Relaxed structures: P42/mnm TiO2(100) on Pbcn AlTaO4(010)

5 cells of TiO2(100) on 3 of AlTaO4(010), with [010] along [100]; the film is strained by −2.7% and −3.7% in the plane and +3.8% along its normal. The learned potential PET-MAD placed the film on the substrate, for up to three pairs of terminations. DFT then relaxed up to 6 Å on each side of the interface, with the rest of the substrate held and the rest of the film rigid, and the same atoms of each slab alone.

The interface (24 Al, 176 O, 24 Ta and 40 Ti atoms), relaxed in r2SCAN+rVV10:
264
Lattice="4.4625 0 0 0 14.2463 0 0 0 56" pbc="T T F"
O 3.284 2.503 7.269
O 1.181 4.622 7.268
O 3.284 7.251 7.269
O 1.181 9.371 7.268
O 3.284 12 7.269
O 1.181 14.12 7.268
Al 0 1.188 7.63
Al 0 5.936 7.63
Al 0 10.685 7.63
Ta 2.231 3.562 8.45
Ta 2.231 8.311 8.45
Ta 2.231 13.06 8.45
O 3.498 0.291 8.81
O 0.965 2.085 8.809
O 3.498 5.04 8.81
O 0.965 6.834 8.809
O 3.498 9.789 8.81
O 0.965 11.583 8.809
O 3.224 2.721 10.188
O 1.238 4.404 10.188
O 3.224 7.47 10.188
O 1.238 9.152 10.188
O 3.224 12.219 10.188
O 1.238 13.901 10.188
Ta 4.462 1.187 10.49
Ta 4.462 5.936 10.49
Ta 4.462 10.685 10.49
Al 2.231 3.561 11.556
Al 2.231 8.31 11.556
Al 2.231 13.059 11.556
O 3.275 0.355 11.696
O 1.19 2.018 11.695
O 3.275 5.104 11.696
O 1.19 6.766 11.695
O 3.275 9.853 11.696
O 1.19 11.515 11.695
O 3.27 2.737 12.974
O 1.193 4.386 12.974
O 3.27 7.486 12.974
O 1.193 9.135 12.974
O 3.27 12.235 12.974
O 1.193 13.883 12.974
Al 2.231 1.187 13.061
Al 2.231 5.936 13.061
Al 2.231 10.685 13.061
Ta 0 3.562 14.225
Ta 0 8.31 14.225
Ta 0 13.059 14.225
O 3.242 0.387 14.439
O 1.221 1.987 14.439
O 3.242 5.136 14.439
O 1.221 6.736 14.439
O 3.242 9.885 14.439
O 1.221 11.485 14.439
O 3.452 2.762 15.852
O 1.01 4.362 15.852
O 3.452 7.51 15.852
O 1.01 9.11 15.852
O 3.452 12.259 15.852
O 1.01 13.859 15.852
Ta 2.231 1.187 16.066
Ta 2.231 5.936 16.066
Ta 2.231 10.685 16.066
Al 0 3.562 17.23
Al 0 8.31 17.23
Al 0 13.059 17.23
O 3.424 0.363 17.318
O 1.039 2.011 17.318
O 3.424 5.112 17.318
O 1.039 6.76 17.318
O 3.424 9.861 17.318
O 1.039 11.509 17.318
O 3.424 2.737 18.603
O 1.039 4.386 18.603
O 3.424 7.486 18.603
O 1.039 9.135 18.603
O 3.424 12.235 18.603
O 1.039 13.883 18.603
Al 0 1.187 18.691
Al 0 5.936 18.691
Al 0 10.685 18.691
Ta 2.231 3.562 19.855
Ta 2.231 8.31 19.855
Ta 2.231 13.059 19.855
O 3.452 0.387 20.068
O 1.01 1.987 20.068
O 3.452 5.136 20.068
O 1.01 6.736 20.068
O 3.452 9.885 20.068
O 1.01 11.485 20.068
O 3.242 2.762 21.482
O 1.221 4.362 21.482
O 3.242 7.51 21.482
O 1.221 9.11 21.482
O 3.242 12.259 21.482
O 1.221 13.859 21.482
Ta 0 1.187 21.696
Ta 0 5.936 21.696
Ta 0 10.685 21.696
O 3.27 0.363 22.947
O 1.193 2.011 22.947
Al 2.231 3.562 22.86
O 3.27 5.112 22.947
O 1.193 6.76 22.947
Al 2.231 8.31 22.86
O 3.27 9.861 22.947
O 1.193 11.509 22.947
Al 2.231 13.059 22.86
O 3.271 2.736 24.206
O 1.181 4.399 24.216
O 3.278 12.225 24.248
O 1.186 13.87 24.227
Al 2.242 1.174 24.321
Al 2.225 5.94 24.321
O 3.282 7.499 24.253
O 1.183 9.139 24.254
Al 2.23 10.693 24.354
Ta 0.011 3.522 25.449
Ta 0.023 8.298 25.504
Ta 0.011 13.07 25.486
O 1.244 2.016 25.644
O 3.23 0.349 25.672
O 3.195 5.109 25.681
O 1.241 6.787 25.693
O 1.248 11.494 25.736
O 3.21 9.852 25.751
O 3.593 2.681 27.095
O 0.86 4.511 27.057
O 0.915 13.962 27.114
O 3.58 7.343 27.183
O 0.897 9.161 27.231
O 3.611 12.123 27.209
Ta 2.279 5.846 27.323
Ta 2.235 1.253 27.365
Ta 2.273 10.644 27.391
Al 0.05 3.626 28.43
Al 4.419 13.195 28.418
O 3.145 0.194 28.541
O 1.297 2.328 28.529
O 3.089 4.759 28.519
Al 4.412 8.231 28.506
O 3.153 9.55 28.551
O 1.347 6.838 28.807
O 1.457 11.822 28.796
O 0.517 4.545 29.993
O 0.096 13.322 30.216
O 4.31 7.823 30.303
O 4.348 1.968 30.53
O 0.018 10.472 30.469
Ti 0.988 6.305 30.654
Ti 1.181 11.81 30.686
Ti 0.657 0.529 31.317
Ti 0.821 3.326 31.417
Ti 0.735 9.113 31.487
O 1.891 7.584 31.772
O 1.871 4.897 31.92
O 2.012 10.48 31.867
O 1.928 13.304 31.862
O 1.916 1.897 31.962
O 4.015 6.248 32.625
O 4.061 0.515 32.78
O 4.044 3.381 32.757
O 4.067 9.061 32.849
O 4.036 11.9 32.79
Ti 3.058 4.874 33.404
Ti 3.017 13.275 33.411
Ti 2.997 7.601 33.541
Ti 3.02 10.552 33.582
Ti 2.936 1.945 33.674
O 1.99 9.044 34.32
O 2.034 0.511 34.384
O 2.027 3.39 34.356
O 2.064 6.223 34.37
O 2.023 11.918 34.376
O 4.266 1.952 35.067
O 4.293 4.802 35.054
O 4.26 7.633 35.057
O 4.25 10.478 35.096
O 4.28 13.345 35.084
Ti 0.763 0.515 35.916
Ti 0.763 3.365 35.916
Ti 0.763 6.214 35.916
Ti 0.763 9.063 35.916
Ti 0.763 11.913 35.916
O 1.686 1.943 36.812
O 1.686 4.793 36.812
O 1.686 7.642 36.812
O 1.686 10.491 36.812
O 1.686 13.34 36.812
O 3.915 0.523 37.402
O 3.915 3.372 37.402
O 3.915 6.221 37.402
O 3.915 9.071 37.402
O 3.915 11.92 37.402
Ti 2.994 1.942 38.296
Ti 2.994 4.792 38.296
Ti 2.994 7.641 38.296
Ti 2.994 10.49 38.296
Ti 2.994 13.34 38.296
O 2.075 0.515 39.194
O 2.075 3.365 39.194
O 2.075 6.214 39.194
O 2.075 9.063 39.194
O 2.075 11.912 39.194
O 4.308 1.937 39.782
O 4.308 4.786 39.782
O 4.308 7.635 39.782
O 4.308 10.485 39.782
O 4.308 13.334 39.782
Ti 0.763 0.515 40.677
Ti 0.763 3.365 40.677
Ti 0.763 6.214 40.677
Ti 0.763 9.063 40.677
Ti 0.763 11.913 40.677
O 1.686 1.943 41.574
O 1.686 4.793 41.574
O 1.686 7.642 41.574
O 1.686 10.491 41.574
O 1.686 13.34 41.574
O 3.915 0.523 42.163
O 3.915 3.372 42.163
O 3.915 6.221 42.163
O 3.915 9.071 42.163
O 3.915 11.92 42.163
Ti 2.994 1.942 43.057
Ti 2.994 4.792 43.057
Ti 2.994 7.641 43.057
Ti 2.994 10.49 43.057
Ti 2.994 13.34 43.057
O 2.096 0.521 43.945
O 2.096 3.37 43.945
O 2.096 6.219 43.945
O 2.096 9.068 43.945
O 2.096 11.918 43.945
O 4.326 1.945 44.58
O 4.326 4.795 44.58
O 4.326 7.644 44.58
O 4.326 10.493 44.58
O 4.326 13.342 44.58
Ti 0.738 0.521 45.464
Ti 0.738 3.37 45.464
Ti 0.738 6.219 45.464
Ti 0.738 9.069 45.464
Ti 0.738 11.918 45.464
O 1.81 1.945 46.289
O 1.81 4.794 46.289
O 1.81 7.643 46.289
O 1.81 10.492 46.289
O 1.81 13.342 46.289
O 4.136 0.521 47.005
O 4.136 3.37 47.005
O 4.136 6.22 47.005
O 4.136 9.069 47.005
O 4.136 11.918 47.005
Ti 2.932 1.941 47.75
Ti 2.932 4.79 47.75
Ti 2.932 7.639 47.75
Ti 2.932 10.489 47.75
Ti 2.932 13.338 47.75
O 2.384 0.519 48.748
O 2.384 3.368 48.748
O 2.384 6.218 48.748
O 2.384 9.067 48.748
O 2.384 11.916 48.748

The strained slab of P42/mnm TiO2(100) alone (80 O and 40 Ti atoms), relaxed in r2SCAN+rVV10:
120
Lattice="4.4625 0 0 0 14.2463 0 0 0 32" pbc="T T F"
O 0.157 1.939 6.737
O 0.156 4.788 6.737
O 0.157 7.637 6.737
O 0.157 10.487 6.737
O 0.156 13.336 6.737
Ti 0.707 0.514 7.733
Ti 0.707 3.363 7.733
Ti 0.707 6.213 7.733
Ti 0.707 9.062 7.733
Ti 0.707 11.911 7.733
O 1.915 1.939 8.477
O 1.915 4.788 8.477
O 1.915 7.638 8.478
O 1.915 10.487 8.477
O 1.915 13.336 8.477
O 4.056 0.515 9.209
O 4.056 3.364 9.209
O 4.056 6.213 9.21
O 4.056 9.062 9.209
O 4.056 11.912 9.209
Ti 2.982 1.94 10.023
Ti 2.982 4.789 10.023
Ti 2.981 7.638 10.023
Ti 2.982 10.487 10.022
Ti 2.982 13.337 10.023
O 2.087 0.515 10.901
O 2.087 3.364 10.901
O 2.087 6.213 10.901
O 2.087 9.063 10.901
O 2.087 11.912 10.901
O 4.318 1.94 11.553
O 4.318 4.789 11.553
O 4.318 7.638 11.553
O 4.318 10.487 11.553
O 4.318 13.337 11.553
Ti 0.77 0.512 12.429
Ti 0.77 3.361 12.429
Ti 0.77 6.21 12.429
Ti 0.77 9.06 12.429
Ti 0.77 11.909 12.429
O 1.693 1.94 13.325
O 1.693 4.789 13.325
O 1.693 7.638 13.325
O 1.693 10.488 13.325
O 1.693 13.337 13.325
O 3.922 0.519 13.915
O 3.922 3.368 13.915
O 3.922 6.218 13.915
O 3.922 9.067 13.915
O 3.922 11.916 13.915
Ti 3.001 1.939 14.809
Ti 3.001 4.788 14.809
Ti 3.001 7.637 14.809
Ti 3.001 10.487 14.809
Ti 3.001 13.336 14.809
O 2.082 0.512 15.707
O 2.082 3.361 15.707
O 2.082 6.21 15.707
O 2.082 9.059 15.707
O 2.082 11.909 15.707
O 4.315 1.933 16.295
O 4.315 4.782 16.295
O 4.315 7.632 16.295
O 4.315 10.481 16.295
O 4.315 13.33 16.295
Ti 0.77 0.512 17.191
Ti 0.77 3.361 17.191
Ti 0.77 6.21 17.191
Ti 0.77 9.06 17.191
Ti 0.77 11.909 17.191
O 1.693 1.94 18.087
O 1.693 4.789 18.087
O 1.693 7.638 18.087
O 1.693 10.488 18.087
O 1.693 13.337 18.087
O 3.922 0.519 18.676
O 3.922 3.368 18.676
O 3.922 6.218 18.676
O 3.922 9.067 18.676
O 3.922 11.916 18.676
Ti 3.001 1.939 19.57
Ti 3.001 4.788 19.57
Ti 3.001 7.637 19.57
Ti 3.001 10.487 19.57
Ti 3.001 13.336 19.57
O 2.103 0.517 20.458
O 2.103 3.366 20.458
O 2.103 6.215 20.458
O 2.103 9.065 20.458
O 2.103 11.914 20.458
O 4.333 1.942 21.093
O 4.333 4.791 21.093
O 4.333 7.64 21.093
O 4.333 10.489 21.093
O 4.333 13.339 21.093
Ti 0.745 0.517 21.977
Ti 0.745 3.366 21.977
Ti 0.745 6.216 21.977
Ti 0.745 9.065 21.977
Ti 0.745 11.914 21.977
O 1.817 1.941 22.802
O 1.817 4.79 22.802
O 1.817 7.639 22.802
O 1.817 10.489 22.802
O 1.817 13.338 22.802
O 4.143 0.517 23.518
O 4.143 3.367 23.518
O 4.143 6.216 23.518
O 4.143 9.065 23.518
O 4.143 11.915 23.518
Ti 2.938 1.937 24.263
Ti 2.938 4.786 24.263
Ti 2.938 7.636 24.263
Ti 2.938 10.485 24.263
Ti 2.938 13.334 24.263
O 2.391 0.515 25.262
O 2.391 3.365 25.262
O 2.391 6.214 25.262
O 2.391 9.063 25.262
O 2.391 11.912 25.262
